Relaxed structures from a DFT study of the gas-phase oxidative addition Ru(C6H6) + CH3OH → RuH(C6H6)(CH3O)

They can include metastable forms and fragments. Learned potentials proposed many of the starting structures.

A free molecule (7 C, 10 H, 1 O and 1 Ru atoms, singlet), relaxed in ωB97X-D3(BJ):
19
pbc="F F F"
Ru 0.707 0.382 0.116
C 0.837 -0.424 -2.694
H -0.155 -0.845 -2.432
H 0.693 0.288 -3.529
H 1.47 -1.251 -3.066
O 1.465 0.218 -1.617
C -1.554 0.025 0.006
H -2.226 0.057 -0.855
C -1.15 1.25 0.648
H -1.529 2.204 0.278
C -0.341 1.226 1.821
H -0.079 2.16 2.32
C 0.264 0.015 2.212
H 0.999 -0.001 3.017
C 0.05 -1.152 1.421
H 0.604 -2.063 1.652
C -0.956 -1.17 0.391
H -1.15 -2.091 -0.165
H 2.052 1.172 0.475

The reactants' complex (7 C, 10 H, 1 O and 1 Ru atoms, triplet), relaxed in ωB97X-D3(BJ):
19
pbc="F F F"
Ru 0.356 -0.295 0.784
C 0.068 -0.067 -1.461
H -0.841 -0.033 -2.069
C 0.67 -1.32 -1.16
H 0.24 -2.245 -1.551
C 1.852 -1.363 -0.359
H 2.323 -2.322 -0.13
C 2.419 -0.154 0.145
H 3.32 -0.188 0.76
C 1.796 1.099 -0.144
H 2.223 2.025 0.246
C 0.625 1.137 -0.953
H 0.148 2.095 -1.172
C -2.714 0.469 0.914
H -2.363 1.353 0.367
H -2.946 -0.328 0.189
H -3.613 0.728 1.498
O -1.644 0.08 1.78
H -1.92 -0.671 2.315
